Relaxed structures from a DFT study of an O vacancy near the interface of amorphous Al2O3 on amorphous InGa3Zn2O8

They can include metastable forms and reference structures, such as a clean host or a free molecule. Learned potentials proposed many of the starting structures, and made any amorphous part.

A periodic cell (Al52Ga30In10O157Zn20), relaxed in r2SCAN:
269
Lattice="11 0 0 0 11 0 0 0 25.3497" pbc="T T T"
Ga 8.375 3.894 0.171
O 7.889 9.336 0.223
O 0.3 9.878 0.305
In 2.479 3.878 0.474
Zn 3.585 0.661 0.739
O 5.578 7.088 0.685
Zn 7.67 0.378 0.782
Ga 5.516 5.157 1.004
Ga 3.426 7.29 1.039
Ga 9.594 9.069 0.979
O 8.965 5.442 1.091
O 5.773 3.154 1.2
O 3.659 5.418 1.197
O 1.516 7.698 1.228
In 0.003 6.147 1.298
O 8.941 2.778 1.531
O 2.975 2.267 1.689
Zn 10.883 2.811 1.748
O 3.316 10.022 1.686
O 0.355 0.943 1.81
Zn 1.453 9.702 1.944
O 6.28 0.322 2.144
O 9.001 10.548 2.12
O 0.811 4.395 2.3
O 9.857 7.76 2.34
Ga 6.011 2.055 2.625
Zn 8.293 6.377 2.727
O 6.013 5.463 2.812
O 3.949 7.771 2.792
O 7.228 7.991 2.971
Ga 10.272 0.333 3.242
Zn 8.699 3.628 3.243
Ga 5.637 7.24 3.361
Ga 3.87 9.798 3.425
Ga 2.81 1.983 3.477
In 7.291 9.991 3.471
O 0.382 9.785 3.613
O 0.957 6.668 3.799
O 7.286 2.431 3.89
O 4.636 2.497 3.871
Zn 4.778 4.537 3.938
Ga 10.72 8.018 3.968
O 2.863 0.283 4.066
Ga 1.273 4.767 4.07
O 9.997 1.921 4.224
O 8.737 5.224 4.239
Zn 2.786 7.098 4.343
O 5.434 9.736 4.381
O 1.744 2.919 4.59
O 3.106 5.189 4.675
O 8.747 10.7 4.851
O 2.989 8.868 5.033
Zn 1.639 10.293 5.124
Ga 8.304 1.536 5.187
O 5.231 7.19 5.18
Ga 5.455 2.408 5.59
O 5.91 4.211 5.62
O 10.058 7.979 5.639
O 0.519 4.708 5.808
Zn 10.701 2.912 5.856
Ga 4.669 8.832 5.974
O 6.652 1.094 6.054
In 7.845 4.997 6.159
Zn 4.857 5.817 6.42
O 8.737 2.885 6.467
In 2.433 3.892 6.559
Zn 10.781 6.33 6.627
O 3.996 2.392 6.735
In 9.143 9.574 6.665
O 0.65 10.305 6.719
O 4.557 10.437 6.989
O 7.101 9.14 7.161
O 0.946 2.473 7.423
Ga 6.347 10.801 7.389
O 9.204 5.745 7.476
O 1.386 7.048 7.477
Zn 1.64 0.669 7.621
O 6.378 5.956 7.646
O 3.687 5.077 7.758
O 4.277 8.029 7.76
Ga 0.915 8.753 7.787
O 8.82 0.261 8.045
In 8.029 2.257 8.446
O 10.151 8.845 8.424
Ga 4.438 1.909 8.452
O 6.13 1.176 8.676
Zn 2.966 6.722 8.652
In 6.237 7.801 8.748
Ga 3.9 9.761 8.67
O 3.143 0.706 8.892
Ga 5.509 4.813 8.97
O 2.099 9.402 8.998
Ga 0.385 2.723 9.205
O 7.168 3.998 9.247
Zn 8.807 5.149 9.242
O 9.665 3.236 9.493
O 5.526 9.69 9.627
O 4.543 3.274 9.674
Ga 9.57 10.964 9.746
O 0.232 0.893 9.775
O 1.671 3.948 9.765
Ga 9.544 7.881 9.847
O 4.938 6.306 9.946
O 7.83 7.261 9.977
O 10.189 6.246 10.311
Zn 1.866 10.99 10.303
Zn 6.297 0.256 10.554
O 8.19 1.011 10.569
O 2.368 6.937 10.712
Ga 3.118 3.355 10.805
O 9.789 9.47 10.912
In 0.875 5.43 11.083
O 3.014 9.893 11.373
O 2.462 1.8 11.548
In 9.086 2.66 11.573
Zn 7.717 6.323 11.724
Ga 4.285 6.46 11.678
O 0.007 3.532 11.914
Ga 2.216 8.388 11.918
O 3.502 4.71 12.03
O 5.322 1.084 12.064
O 8.221 4.515 12.213
O 5.963 6.957 12.42
Zn 3.619 0.318 12.497
Ga 1.019 1.653 12.734
Ga 9.795 9.094 12.706
O 10.231 1.232 12.848
O 8.432 7.864 12.977
O 0.614 8.363 12.967
O 3.432 7.527 13.067
O 0.69 5.627 13.221
Ga 6.165 1.919 13.411
O 1.863 0.143 13.493
Ga 6.661 8.297 13.497
Al 0.03 4.073 13.603
O 7.996 2.182 13.712
Zn 4.109 4.248 13.744
O 5.968 3.725 13.783
O 6.577 10.084 13.827
Al 7.83 4.112 13.881
O 1.238 2.89 14.091
Al 0.747 7.042 14.173
O 9.694 10.109 14.251
Ga 9.42 1.045 14.562
O 9.588 4.086 14.625
O 7.52 5.634 14.849
Al 3.683 7.541 14.867
O 4.208 5.771 15.079
O 3.291 9.364 15.129
Al 1.935 10.535 15.093
O 5.55 1.416 15.158
O 10.336 7.296 15.168
O 5.804 7.686 15.158
O 2.04 6.805 15.308
Al 6.519 10.917 15.34
O 3.305 3.47 15.511
Al 9.957 9.018 15.58
Al 5.896 5.871 15.652
Al 8.823 6.525 15.726
Al 1.455 2.536 15.832
Al 2.567 5.154 15.906
O 8.133 0.393 15.976
O 10.556 1.923 15.983
O 2.283 0.966 16.06
Al 4.865 2.805 16.128
O 8.408 8.294 16.149
O 0.562 9.727 16.117
O 0.889 4.287 16.216
Al 9.927 3.635 16.407
O 5.78 9.87 16.546
O 5.857 4.231 16.552
Al 6.707 8.31 16.74
Al 4.108 9.439 16.709
O 8.17 2.949 16.95
O 9.115 5.257 16.962
O 3.96 7.743 17.023
O 6.813 6.471 17.188
Al 7.418 4.507 17.365
Al 8.058 1.292 17.516
O 4.426 2.035 17.63
O 2.696 5.371 17.652
O 3.004 10.292 17.699
Al 1.324 9.767 17.751
Al 2.846 1.139 17.884
O 1.634 2.513 17.851
Al 1.279 4.339 18.246
Al 2.823 7.057 18.161
O 10.423 3.52 18.256
O 1.26 8.104 18.25
O 6.626 0.673 18.375
O 6.97 8.623 18.482
O 0.763 0.136 18.644
Al 0.005 1.834 18.566
O 0.274 5.751 18.656
O 9.304 1.122 18.78
Al 7.371 6.92 18.939
Al 9.595 5.089 18.963
O 7.683 4.88 19.097
O 9.155 7.017 19.059
Al 5.21 1.625 19.187
Al 10.898 7.35 19.165
Al 6.465 10.111 19.389
O 3.464 1.006 19.628
O 4.835 9.39 19.723
O 3.443 6.905 19.788
O 1.972 4.256 20.049
O 5.99 6.45 19.98
O 6.108 2.963 20.08
O 0.517 1.906 20.303
Al 9.049 0.499 20.41
O 7.888 10.205 20.442
Al 0.982 0.13 20.531
Al 6.239 4.75 20.5
O 5.666 0.538 20.636
O 2.175 9.778 20.605
O 9.91 4.847 20.718
Al 4.976 7.838 20.656
Al 3.869 10.562 20.692
Al 3.045 5.501 20.774
O 0.355 7.522 20.809
O 10.362 10.522 20.972
Al 1.423 3.052 21.245
O 4.476 4.599 21.316
Al 6.537 1.84 21.445
Al 0.281 5.839 21.645
Al 1.894 8.195 21.621
O 8.336 1.647 21.684
O 6.367 8.348 21.671
O 3.709 8.232 21.937
O 7.288 4.939 22.02
O 2.002 6.251 21.982
Al 7.615 9.43 22.018
O 2.8 2.47 22.25
Al 9.034 4.707 22.238
O 1.12 0.408 22.325
O 0.562 4.046 22.407
O 3.986 10.931 22.52
Al 4.216 3.468 22.683
Al 10.727 10.174 22.723
O 5.76 2.564 22.827
O 9.926 6.165 22.797
O 9.175 9.031 22.777
O 7.069 10.862 23.036
Al 2.58 0.859 23.099
O 0.935 8.838 23.093
O 4.991 6.253 23.385
Al 8.408 1.068 23.461
Al 6.593 5.75 23.489
Al 4.271 7.802 23.532
Al 5.371 10.703 23.647
Al 9.296 7.519 23.672
O 9.293 3.825 23.807
O 9.988 0.404 23.931
Al 0.076 3.903 24.076
O 7.623 7.077 24.076
O 5.401 9.041 24.222
O 4.085 3.487 24.433
O 2.147 0.573 24.743
O 2.934 7.92 24.653
O 7.575 1.88 24.786
Al 5.748 2.594 24.774
O 6.684 4.529 24.813
Al 1.143 8.365 24.844
O 5.102 0.891 24.891
O 0.935 5.123 24.995
O 10.362 7.691 25.044
O 0.468 2.541 25.087
Al 6.648 8.168 25.161
Al 0.444 0.724 25.308

A periodic cell (Al52Ga30In10O157Zn20), relaxed in r2SCAN:
269
Lattice="11 0 0 0 11 0 0 0 25.3497" pbc="T T T"
Ga 8.365 3.896 0.236
O 7.869 9.374 0.239
O 0.288 9.908 0.294
In 2.515 3.9 0.435
Zn 7.571 0.329 0.715
Zn 3.617 0.675 0.687
O 5.621 7.192 0.759
Ga 9.59 9.088 0.934
Ga 5.543 5.228 0.962
Ga 3.435 7.337 1.011
O 5.793 3.184 1.21
O 3.686 5.466 1.164
O 8.953 5.453 1.166
O 1.515 7.726 1.206
In 10.983 6.188 1.254
O 8.976 2.811 1.62
O 2.997 2.289 1.677
Zn 10.921 2.868 1.7
O 3.301 10.098 1.728
O 0.368 0.99 1.772
Zn 1.449 9.708 1.908
O 8.988 10.553 2.143
O 6.272 0.341 2.177
O 0.787 4.46 2.326
O 9.866 7.792 2.332
Ga 6.035 2.084 2.62
O 6.009 5.492 2.802
Zn 8.306 6.394 2.775
O 3.927 7.815 2.785
O 7.262 7.986 3.122
Ga 10.294 0.375 3.164
Zn 8.683 3.664 3.284
Ga 5.621 7.273 3.315
Ga 2.819 2.004 3.455
Ga 3.855 9.853 3.451
In 7.289 10.004 3.468
O 0.382 9.828 3.604
O 7.274 2.433 3.949
O 4.646 2.528 3.866
Zn 4.772 4.563 3.904
O 0.957 6.713 3.872
Ga 10.717 8.066 3.96
O 2.866 0.337 4.127
Ga 1.267 4.808 4.077
O 10.008 1.851 4.286
O 8.72 5.227 4.312
Zn 2.801 7.13 4.335
O 5.422 9.77 4.4
O 1.751 2.94 4.577
O 3.108 5.2 4.679
O 8.658 10.67 4.934
O 2.956 8.909 5.043
Zn 1.608 10.342 5.129
Ga 8.312 1.512 5.218
O 5.153 7.213 5.151
Ga 5.489 2.437 5.563
O 5.902 4.247 5.621
O 10.041 7.989 5.633
O 0.523 4.694 5.823
Zn 10.704 2.907 5.859
Ga 4.63 8.846 5.972
O 6.657 1.14 6.131
In 7.809 4.981 6.218
Zn 4.804 5.849 6.398
O 8.759 2.856 6.503
In 2.443 3.854 6.524
Zn 10.752 6.322 6.597
O 4.041 2.419 6.729
In 9.118 9.554 6.689
O 0.567 10.289 6.694
O 4.54 10.438 6.998
O 7.084 9.147 7.206
O 0.954 2.454 7.435
Ga 6.317 10.8 7.401
O 9.197 5.726 7.491
O 1.363 7.038 7.452
O 6.315 6 7.637
Zn 1.507 0.588 7.749
O 3.65 5.075 7.741
O 4.222 8.035 7.781
Ga 0.873 8.729 7.755
O 8.836 0.237 8.081
Ga 4.433 1.904 8.443
O 10.126 8.806 8.433
In 8.029 2.213 8.478
O 6.116 1.159 8.708
Zn 2.901 6.694 8.696
Ga 3.861 9.769 8.673
In 6.182 7.806 8.772
O 3.135 0.721 8.883
Ga 5.443 4.816 8.929
O 2.032 9.494 8.916
O 7.124 3.991 9.075
Ga 0.369 2.733 9.204
Zn 8.776 5.131 9.261
O 9.651 3.22 9.528
O 5.494 9.694 9.627
O 0.245 0.868 9.699
O 4.5 3.278 9.657
O 1.623 3.94 9.814
Ga 9.574 10.95 9.787
O 4.869 6.285 9.949
Ga 9.52 7.879 9.882
O 7.8 7.272 9.952
O 10.117 6.224 10.343
Zn 1.902 0.028 10.353
Zn 6.282 0.243 10.572
O 8.196 1.016 10.563
O 2.189 6.901 10.642
Ga 3.086 3.325 10.821
O 9.79 9.465 10.937
In 0.778 5.383 11.183
O 3.007 9.812 11.319
O 2.442 1.73 11.502
In 9.149 2.62 11.656
Zn 7.789 6.314 11.723
Ga 4.376 6.375 11.737
Ga 2.203 8.304 11.887
O 3.519 4.661 12.036
O 5.294 1.038 12.053
O 10.998 3.538 12.052
O 8.183 4.474 12.118
O 6.031 6.922 12.385
Zn 3.651 0.178 12.535
O 10.27 1.078 12.78
Ga 1.048 1.548 12.763
Ga 9.834 9.093 12.773
O 8.465 7.851 12.924
O 0.617 8.325 12.949
O 3.471 7.477 12.995
O 0.705 5.633 13.279
Ga 6.168 1.882 13.393
O 1.928 0.046 13.495
Ga 6.703 8.252 13.513
O 8.015 2.127 13.602
O 5.974 3.692 13.665
Al 0.157 4.062 13.83
Zn 4.091 4.145 13.771
Al 7.82 4.105 13.811
O 6.551 10.048 13.765
O 1.379 2.785 14.027
Al 0.728 7.062 14.234
O 9.707 10.046 14.337
Ga 9.433 0.972 14.543
O 9.531 4.041 14.571
O 7.492 5.622 14.77
Al 3.737 7.515 14.832
O 4.196 5.716 15.024
O 5.519 1.377 15.11
O 5.764 7.628 15.086
O 3.354 9.318 15.102
Al 1.989 10.486 15.142
O 10.322 7.293 15.232
O 2.083 6.832 15.284
Al 6.483 10.86 15.302
O 3.307 3.442 15.521
Al 5.88 5.802 15.619
Al 8.784 6.494 15.7
O 10.559 1.92 15.845
Al 1.5 2.517 15.81
O 0.828 4.303 15.849
Al 9.94 9.011 15.781
O 8.089 0.376 15.886
Al 2.53 5.146 15.858
O 2.312 0.953 16.052
O 8.294 8.232 16.056
O 0.633 9.686 16.079
Al 4.822 2.715 16.165
Al 9.866 3.584 16.365
O 5.863 4.138 16.477
O 5.758 9.819 16.502
Al 6.624 8.236 16.722
Al 4.092 9.379 16.733
O 9.049 5.201 16.913
O 8.172 2.873 16.954
O 4.071 7.664 17.01
O 6.741 6.396 17.161
Al 7.388 4.423 17.358
Al 8.077 1.2 17.472
O 2.628 5.319 17.605
O 4.393 1.962 17.66
O 2.95 10.211 17.666
O 1.625 2.591 17.768
Al 1.206 9.661 17.803
Al 2.766 1.053 17.925
Al 2.906 6.993 18.148
O 10.41 3.496 18.197
O 1.427 7.984 18.224
O 6.629 0.632 18.316
Al 1.274 4.353 18.373
O 6.925 8.56 18.446
O 9.466 0.808 18.495
O 0.994 0.248 18.604
Al -0.001 1.823 18.561
O 0.214 5.758 18.64
Al 7.329 6.86 18.917
Al 9.557 5.081 18.971
Al 10.827 7.474 19.03
O 7.607 4.807 19.077
O 9.079 6.897 19.082
Al 5.239 1.577 19.207
Al 9.596 10.168 19.341
Al 6.489 10.09 19.38
O 3.5 0.963 19.672
O 4.83 9.379 19.668
O 3.524 6.829 19.775
O 6.061 2.938 20.127
O 1.988 4.259 20.085
O 6.041 6.462 20.077
O 8.062 10.078 20.231
O 0.571 1.93 20.266
Al 1.064 0.175 20.509
Al 6.236 4.725 20.526
O 5.823 0.491 20.621
Al 5.004 7.857 20.647
O 2.191 9.763 20.607
O 9.871 4.717 20.696
O 0.284 7.499 20.738
Al 3.873 10.498 20.679
Al 3.036 5.52 20.832
O 10.506 10.396 20.832
Al 1.415 3.046 21.268
O 4.468 4.629 21.396
Al 6.666 1.842 21.482
Al 0.147 5.823 21.577
Al 1.826 8.167 21.566
O 6.348 8.579 21.644
O 3.688 8.204 21.899
Al 7.713 9.574 21.894
O 8.342 2.361 21.982
O 7.273 4.902 22.035
O 1.907 6.255 21.962
Al 8.953 4.22 22.159
O 1.115 0.433 22.302
O 2.794 2.465 22.269
O 0.516 3.997 22.413
O 4.02 10.94 22.488
Al 10.718 10.201 22.624
Al 4.229 3.422 22.676
O 9.194 9.061 22.743
O 5.719 2.484 22.848
O 9.871 6.032 22.802
O 7.204 0.104 22.863
Al 2.594 0.839 23.065
O 0.92 8.855 23.062
Al 8.533 1.367 23.469
Al 6.658 5.777 23.459
O 5.08 6.389 23.47
Al 4.298 7.915 23.5
Al 5.479 10.802 23.533
Al 9.327 7.479 23.569
O 10.035 0.491 23.902
O 9.326 3.764 23.953
Al 0.09 3.981 24.087
O 7.66 7.114 24.068
O 5.46 9.148 24.171
O 4.113 3.504 24.438
O 2.17 0.567 24.718
O 2.965 8.021 24.652
Al 5.767 2.606 24.772
O 6.701 4.581 24.836
Al 1.138 8.399 24.8
O 5.179 0.875 24.899
O 7.589 1.924 24.875
O 0.975 5.181 25.009
O 10.349 7.711 25.006
O 0.568 2.61 25.099
Al 6.655 8.199 25.09
Al 0.458 0.764 25.247

A periodic cell (Al52Ga30In10O157Zn20, charge +2), relaxed in r2SCAN:
269
Lattice="11 0 0 0 11 0 0 0 25.3497" pbc="T T T"
O 7.877 9.354 0.224
O 0.276 9.886 0.304
In 2.47 3.907 0.43
Zn 7.603 0.31 0.622
Ga 8.015 3.719 0.586
Zn 3.583 0.673 0.726
O 5.609 7.221 0.787
Ga 5.503 5.323 0.896
Ga 3.354 7.346 1.044
Ga 9.582 9.055 0.977
O 3.656 5.472 1.12
O 6.091 3.135 1.211
O 8.87 5.303 1.171
In 10.914 6.124 1.234
O 1.456 7.691 1.22
O 3.058 2.329 1.669
O 8.97 2.646 1.743
Zn 10.899 2.853 1.705
O 3.302 10.043 1.694
O 0.404 0.977 1.805
Zn 1.444 9.698 1.926
O 6.327 0.288 2.114
O 9.017 10.514 2.138
O 0.794 4.439 2.297
O 9.838 7.703 2.333
Ga 6.085 1.996 2.646
O 5.987 5.468 2.748
Zn 8.264 6.297 2.798
O 3.904 7.788 2.796
O 7.266 7.938 3.103
Ga 10.299 0.35 3.179
Ga 5.612 7.253 3.294
Ga 2.839 1.992 3.443
Zn 8.779 3.506 3.445
Ga 3.857 9.815 3.433
In 7.309 9.96 3.437
O 0.372 9.782 3.601
O 4.68 2.481 3.839
Zn 4.8 4.521 3.891
O 0.987 6.684 3.88
Ga 10.722 8.009 3.946
O 7.263 2.337 4.027
O 2.847 0.304 4.061
Ga 1.291 4.788 4.061
O 10.01 1.822 4.321
O 8.739 5.159 4.317
Zn 2.817 7.109 4.395
O 5.437 9.773 4.368
O 1.765 2.925 4.552
O 3.138 5.17 4.665
O 8.674 10.616 4.922
O 5.171 7.206 5.134
O 2.987 8.903 5.052
Zn 1.621 10.313 5.111
Ga 8.331 1.431 5.293
Ga 5.55 2.401 5.546
O 5.931 4.225 5.593
O 10.053 7.943 5.621
O 0.553 4.678 5.814
Zn 10.714 2.907 5.891
Ga 4.681 8.853 5.96
O 6.692 1.118 6.221
In 7.829 4.972 6.227
Zn 4.841 5.825 6.37
O 8.781 2.84 6.512
In 2.477 3.839 6.505
Zn 10.786 6.299 6.598
O 4.074 2.398 6.696
In 9.103 9.483 6.669
O 0.609 10.282 6.693
O 4.574 10.434 7.001
O 7.078 9.094 7.193
O 0.977 2.454 7.432
O 9.222 5.724 7.49
O 1.386 7.031 7.457
Ga 6.351 10.759 7.483
O 6.344 5.968 7.618
Zn 1.545 0.603 7.702
O 3.687 5.059 7.72
O 4.256 8.026 7.765
Ga 0.902 8.729 7.751
O 8.787 0.198 8.059
Ga 4.441 1.886 8.415
O 10.143 8.8 8.402
In 8.011 2.204 8.459
Zn 2.955 6.697 8.638
Ga 3.878 9.752 8.657
O 6.113 1.154 8.752
In 6.201 7.771 8.766
O 3.134 0.71 8.867
Ga 5.465 4.794 8.916
O 2.061 9.444 8.95
O 7.144 3.981 9.11
Ga 0.379 2.728 9.2
Zn 8.8 5.119 9.254
O 9.65 3.2 9.493
O 4.518 3.261 9.636
O 5.527 9.689 9.603
O 0.241 0.863 9.695
Ga 9.573 10.943 9.744
O 1.662 3.938 9.765
Ga 9.533 7.852 9.831
O 4.918 6.27 9.932
O 7.824 7.223 9.948
Zn 1.896 0.018 10.321
O 10.188 6.226 10.296
Zn 6.277 0.245 10.587
O 8.203 0.995 10.561
O 2.34 6.914 10.673
Ga 3.115 3.328 10.795
O 9.784 9.45 10.882
In 0.866 5.413 11.091
O 3.025 9.858 11.334
O 2.452 1.758 11.51
In 9.109 2.624 11.601
Zn 7.721 6.315 11.726
Ga 4.3 6.42 11.683
O 0.007 3.526 11.908
Ga 2.224 8.356 11.894
O 3.509 4.674 12.017
O 5.307 1.061 12.074
O 8.212 4.491 12.15
O 5.969 6.956 12.386
Zn 3.636 0.247 12.518
Ga 1.045 1.61 12.747
Ga 9.803 9.079 12.689
O 10.261 1.182 12.807
O 8.426 7.866 12.921
O 0.61 8.332 12.912
O 3.438 7.502 13.036
O 0.707 5.613 13.203
Ga 6.171 1.898 13.417
O 1.891 0.096 13.479
Ga 6.662 8.284 13.497
O 8.014 2.152 13.64
Al 0.062 4.055 13.61
O 5.985 3.71 13.713
Zn 4.12 4.216 13.747
Al 7.834 4.111 13.837
O 6.572 10.076 13.806
O 1.284 2.867 14.054
Al 0.743 7.032 14.154
O 9.707 10.089 14.226
Ga 9.431 1.022 14.545
O 9.584 4.057 14.573
O 7.525 5.633 14.799
Al 3.692 7.528 14.861
O 4.216 5.755 15.046
O 10.323 7.289 15.127
O 5.811 7.669 15.136
O 3.316 9.352 15.106
Al 1.955 10.515 15.101
O 5.56 1.404 15.152
O 2.044 6.8 15.274
Al 6.525 10.893 15.336
O 3.321 3.454 15.495
Al 5.905 5.851 15.633
Al 9.96 9.008 15.571
Al 8.813 6.515 15.718
Al 1.473 2.524 15.814
O 8.145 0.377 15.948
O 10.568 1.908 15.912
Al 2.565 5.144 15.877
O 2.302 0.959 16.038
O 0.888 4.277 16.14
O 8.408 8.287 16.131
O 0.569 9.708 16.104
Al 4.86 2.777 16.151
Al 9.928 3.613 16.37
O 5.873 4.205 16.513
O 5.79 9.843 16.536
Al 6.714 8.286 16.743
Al 4.115 9.418 16.706
O 8.183 2.921 16.905
O 9.117 5.231 16.924
O 3.954 7.717 16.988
O 6.827 6.443 17.163
Al 7.427 4.47 17.347
Al 8.058 1.273 17.505
O 2.694 5.358 17.616
O 4.423 2.025 17.654
O 2.998 10.276 17.673
O 1.633 2.512 17.814
Al 1.321 9.749 17.751
Al 2.838 1.125 17.891
Al 2.824 7.038 18.149
O 10.434 3.509 18.215
Al 1.298 4.33 18.237
O 1.256 8.089 18.255
O 6.623 0.663 18.352
O 6.969 8.585 18.483
O 0.776 0.138 18.624
Al 0.01 1.831 18.558
O 0.286 5.737 18.634
O 9.317 1.117 18.755
Al 9.605 5.067 18.927
Al 7.364 6.878 18.943
O 9.15 6.974 19.034
O 7.692 4.82 19.079
Al 5.214 1.621 19.224
Al 10.891 7.327 19.164
Al 6.442 10.092 19.362
O 3.408 0.992 19.635
O 4.808 9.335 19.669
O 3.455 6.878 19.767
O 2.019 4.248 20.019
O 5.993 6.383 19.98
O 6.106 2.867 20.192
O 0.526 1.913 20.29
Al 9.056 0.512 20.394
O 7.868 10.245 20.417
Al 0.986 0.126 20.513
Al 6.235 4.661 20.508
O 5.594 0.448 20.58
Al 4.989 7.809 20.627
O 2.153 9.753 20.597
O 9.946 4.837 20.686
Al 3.859 10.526 20.662
Al 3.057 5.501 20.782
O 0.308 7.503 20.822
O 10.361 10.518 20.95
Al 1.473 3.046 21.207
O 4.482 4.615 21.374
Al 6.55 1.539 21.62
Al 0.286 5.823 21.649
Al 1.871 8.193 21.609
O 6.391 8.325 21.637
O 8.404 1.671 21.675
O 3.711 8.22 21.916
O 7.282 4.937 22.021
O 2.002 6.281 21.969
Al 7.551 9.517 22.012
Al 9.014 4.652 22.145
O 2.819 2.455 22.249
O 1.096 0.415 22.31
O 0.68 4.078 22.383
O 3.934 10.916 22.517
Al 4.237 3.433 22.686
Al 10.682 10.212 22.712
O 9.901 6.065 22.848
O 9.118 9.092 22.805
O 6.852 10.993 22.826
O 5.766 2.532 22.864
Al 2.552 0.857 23.076
O 0.882 8.845 23.085
Al 8.851 1.749 23.464
O 9.374 3.501 23.5
Al 6.599 5.781 23.455
O 4.993 6.296 23.523
Al 4.244 7.837 23.524
Al 9.283 7.523 23.613
Al 5.31 10.721 23.632
O 10.062 0.528 23.951
Al 0.08 3.907 24.006
O 7.621 7.096 24.072
O 5.391 9.065 24.203
O 4.105 3.463 24.461
O 2.154 0.6 24.738
Al 5.759 2.578 24.745
O 2.908 7.984 24.66
O 7.658 1.966 24.8
O 6.649 4.588 24.814
Al 1.103 8.379 24.826
O 5.16 0.875 24.946
O 0.885 5.137 24.969
O 10.313 7.686 25.032
O 0.481 2.587 25.094
Al 6.64 8.198 25.117
Al 0.455 0.741 25.293
